Relaxed structures: Zr8C5N3

In Zr8C5N3, one N atom in 6 was replaced by B, O or Cl. All runs used one cell of 32 atoms, in which the atoms and the lattice relaxed.

Zr8C5N3 (R-3m), relaxed in PBEsol:
{"group": "R-3m", "cell": {"a": 6.547, "c": 16.028}, "sites": [["C", "3a", 0, 0, 0], ["C", "3b", 0, 0, 0.5], ["C", "9d", 0, 0.5, 0.5], ["N", "9e", 0, 0.5, 0], ["Zr", "6c", 0, 0, 0.2492], ["Zr", "18h", 0.0003, 0.5002, 0.7502]]}

B substituting for N in Zr8C5N3 (R-3m), 1 in 6, relaxed in r2SCAN:
{"group": "C2/m", "cell": {"a": 11.477, "b": 6.627, "c": 11.472, "beta": 109.46}, "sites": [["B", "2c", 0, 0, 0.5], ["C", "2a", 0, 0, 0], ["C", "2d", 0, 0.5, 0.5], ["C", "4i", 0.2478, 0.5, 0.2476], ["C", "4i", 0.2489, 0, 0.2464], ["C", "8j", 0.0004, 0.2519, 0.7526], ["N", "2b", 0, 0.5, 0], ["N", "4e", 0.25, 0.25, 0], ["N", "4f", 0.25, 0.25, 0.5], ["Zr", "4i", 0.1239, 0.5, 0.8726], ["Zr", "4i", 0.124, 0, 0.8736], ["Zr", "4i", 0.1243, 0.5, 0.3748], ["Zr", "4i", 0.1261, 0, 0.3743], ["Zr", "8j", 0.1248, 0.2501, 0.1257], ["Zr", "8j", 0.1264, 0.2525, 0.6256]]}

B substituting for N in Zr8C5N3 (R-3m), 1 in 6, relaxed in PBEsol:
{"group": "C2/m", "cell": {"a": 11.38, "b": 6.572, "c": 11.375, "beta": 109.47}, "sites": [["B", "2c", 0, 0, 0.5], ["C", "2a", 0, 0, 0], ["C", "2d", 0, 0.5, 0.5], ["C", "4i", 0.2482, 0.5, 0.248], ["C", "4i", 0.2491, 0, 0.247], ["C", "8j", 0.0004, 0.2516, 0.7522], ["N", "2b", 0, 0.5, 0], ["N", "4e", 0.25, 0.25, 0], ["N", "4f", 0.25, 0.25, 0.5], ["Zr", "4i", 0.124, 0.5, 0.8735], ["Zr", "4i", 0.1244, 0, 0.874], ["Zr", "4i", 0.1246, 0.5, 0.375], ["Zr", "4i", 0.1265, 0, 0.3738], ["Zr", "8j", 0.1247, 0.2505, 0.1252], ["Zr", "8j", 0.1268, 0.253, 0.6261]]}

O substituting for N in Zr8C5N3 (R-3m), 1 in 6, relaxed in r2SCAN:
{"group": "C2/m", "cell": {"a": 11.43, "b": 6.599, "c": 11.434, "beta": 109.49}, "sites": [["C", "2a", 0, 0, 0], ["C", "2d", 0, 0.5, 0.5], ["C", "4i", 0.2491, 0, 0.7493], ["C", "4i", 0.2495, 0.5, 0.749], ["C", "8j", 0.0001, 0.2493, 0.7495], ["N", "2b", 0, 0.5, 0], ["N", "4e", 0.25, 0.25, 0], ["N", "4f", 0.25, 0.25, 0.5], ["O", "2c", 0, 0, 0.5], ["Zr", "4i", 0.1244, 0.5, 0.8738], ["Zr", "4i", 0.1244, 0, 0.8741], ["Zr", "4i", 0.1248, 0.5, 0.375], ["Zr", "4i", 0.1264, 0, 0.3704], ["Zr", "8j", 0.1245, 0.25, 0.1248], ["Zr", "8j", 0.1271, 0.2544, 0.6281]]}

O substituting for N in Zr8C5N3 (R-3m), 1 in 6, relaxed in PBEsol:
{"group": "C2/m", "cell": {"a": 11.34, "b": 6.547, "c": 11.336, "beta": 109.5}, "sites": [["C", "2a", 0, 0, 0], ["C", "2d", 0, 0.5, 0.5], ["C", "4i", 0.2492, 0, 0.7494], ["C", "4i", 0.2496, 0.5, 0.7492], ["C", "8j", 0, 0.2494, 0.7495], ["N", "2b", 0, 0.5, 0], ["N", "4e", 0.25, 0.25, 0], ["N", "4f", 0.25, 0.25, 0.5], ["O", "2c", 0, 0, 0.5], ["Zr", "4i", 0.1246, 0.5, 0.8743], ["Zr", "4i", 0.1246, 0, 0.8744], ["Zr", "4i", 0.125, 0.5, 0.3752], ["Zr", "4i", 0.1265, 0, 0.3712], ["Zr", "8j", 0.1246, 0.2502, 0.1246], ["Zr", "8j", 0.1269, 0.2539, 0.6276]]}

Cl substituting for N in Zr8C5N3 (R-3m), 1 in 6, relaxed in r2SCAN:
{"group": "C2/m", "cell": {"a": 11.518, "b": 6.657, "c": 11.559, "beta": 109.5}, "sites": [["C", "2a", 0, 0, 0], ["C", "2d", 0, 0.5, 0.5], ["C", "4i", 0.2482, 0, 0.243], ["C", "4i", 0.2499, 0, 0.7511], ["C", "8j", 0.0005, 0.25, 0.7516], ["Cl", "2c", 0, 0, 0.5], ["N", "2b", 0, 0.5, 0], ["N", "4e", 0.25, 0.25, 0], ["N", "4f", 0.25, 0.25, 0.5], ["Zr", "4i", 0.1241, 0.5, 0.8758], ["Zr", "4i", 0.1245, 0, 0.8749], ["Zr", "4i", 0.1251, 0.5, 0.3756], ["Zr", "4i", 0.1309, 0, 0.3616], ["Zr", "8j", 0.1232, 0.2512, 0.1225], ["Zr", "8j", 0.1336, 0.2657, 0.6371]]}

Cl substituting for N in Zr8C5N3 (R-3m), 1 in 6, relaxed in PBEsol:
{"group": "C2/m", "cell": {"a": 11.425, "b": 6.602, "c": 11.451, "beta": 109.5}, "sites": [["C", "2a", 0, 0, 0], ["C", "2d", 0, 0.5, 0.5], ["C", "4i", 0.248, 0, 0.2429], ["C", "4i", 0.25, 0.5, 0.2489], ["C", "8j", 0.0005, 0.2501, 0.7515], ["Cl", "2c", 0, 0, 0.5], ["N", "2b", 0, 0.5, 0], ["N", "4e", 0.25, 0.25, 0], ["N", "4f", 0.25, 0.25, 0.5], ["Zr", "4i", 0.1244, 0.5, 0.8764], ["Zr", "4i", 0.1247, 0, 0.8752], ["Zr", "4i", 0.1251, 0.5, 0.3754], ["Zr", "4i", 0.131, 0, 0.3627], ["Zr", "8j", 0.1233, 0.2514, 0.1223], ["Zr", "8j", 0.1334, 0.265, 0.6363]]}
